Relaxed structures: Fm-3m Ar(111) on R-3m GaGeTe(0001)

4 cells of Ar(111) on 3 of GaGeTe(0001), with [1-10] along [10-10]; the film is strained by −4.1% and −4.1% in the plane and +3.5% along its normal. The learned potential PET-MAD placed the film on the substrate, for up to three pairs of terminations. DFT then relaxed up to 6 Å on each side of the interface, with the rest of the substrate held and the rest of the film rigid, and the same atoms of each slab alone.

The interface (Ar28Ga12Ge12Te12), relaxed in r2SCAN+rVV10:
64
Lattice="0 7.0215 0 -6.0808 -3.5107 0 0 0 57.6" pbc="T T F"
Te -4.046 0.002 7.281
Te -6.073 3.513 7.281
Te -2.019 3.513 7.281
Ga -6.074 1.173 8.537
Ga -2.021 1.173 8.537
Ga -4.047 4.684 8.537
Ge -6.08 1.17 10.961
Ge -2.026 1.17 10.961
Ge -4.053 4.681 10.961
Ge -2.027 -1.17 11.773
Ge -4.054 2.341 11.773
Ge 0 2.341 11.773
Ga -2.027 -1.17 14.197
Ga -4.054 2.341 14.197
Ga 0 2.341 14.197
Te -4.054 0 15.457
Te 0 0 15.457
Te -2.027 3.511 15.457
Te -2.027 -1.17 19.023
Te -4.054 2.341 19.023
Te 0 2.341 19.023
Ga -4.054 0 20.283
Ga 0 0 20.283
Ga -2.027 3.511 20.283
Ge -4.054 0 22.707
Ge 0 0 22.707
Ge -2.027 3.511 22.707
Ge -6.079 1.17 23.508
Ge -2.028 1.17 23.505
Ge -4.052 4.679 23.508
Ga -6.079 1.167 25.936
Ga -2.032 1.166 25.932
Ga -4.051 4.674 25.936
Te -4.053 2.335 27.205
Te -0.001 2.331 27.185
Te -2.025 5.849 27.194
Ar -4.076 -1.5 30.645
Ar -1.041 3.812 30.675
Ar -1.018 0.275 31.341
Ar -4.059 2.004 31.481
Ar -5.646 -0.827 33.885
Ar -2.604 4.443 33.919
Ar -2.578 0.905 34.617
Ar -5.628 2.66 34.626
Ar -3.521 -0.921 37.585
Ar -0.481 0.835 37.585
Ar -3.521 2.59 37.585
Ar -0.481 4.345 37.585
Ar -5.548 -0.921 40.678
Ar -2.508 0.835 40.678
Ar -5.548 2.59 40.678
Ar -2.508 4.345 40.678
Ar -4.535 0.835 43.771
Ar -1.494 2.59 43.771
Ar -4.535 4.345 43.771
Ar -1.494 6.101 43.771
Ar -3.541 -0.914 47.05
Ar -0.5 0.841 47.05
Ar -3.541 2.596 47.05
Ar -0.5 4.352 47.05
Ar -5.563 -0.924 50.219
Ar -2.523 0.832 50.219
Ar -5.563 2.587 50.219
Ar -2.523 4.343 50.219

The strained slab of Fm-3m Ar(111) alone (Ar28), relaxed in r2SCAN+rVV10:
28
Lattice="0 7.0215 0 -6.0808 -3.5107 0 0 0 33.6" pbc="T T F"
Ar -4.051 -1.851 6.733
Ar -1.016 3.415 6.731
Ar -0.999 -0.113 7.924
Ar -4.047 1.646 7.924
Ar -5.562 -0.975 10.055
Ar -2.524 4.293 10.053
Ar -2.506 0.777 11.203
Ar -5.548 2.536 11.203
Ar -3.467 -0.968 14.234
Ar -0.427 0.787 14.234
Ar -3.467 2.542 14.234
Ar -0.427 4.298 14.234
Ar -5.494 -0.968 17.327
Ar -2.454 0.787 17.327
Ar -5.494 2.542 17.327
Ar -2.454 4.298 17.327
Ar -4.481 0.787 20.42
Ar -1.44 2.542 20.42
Ar -4.481 4.298 20.42
Ar -1.44 6.053 20.42
Ar -3.487 -0.962 23.699
Ar -0.446 0.793 23.699
Ar -3.487 2.549 23.699
Ar -0.446 4.304 23.699
Ar -5.51 -0.971 26.869
Ar -2.469 0.784 26.869
Ar -5.51 2.54 26.869
Ar -2.469 4.295 26.869
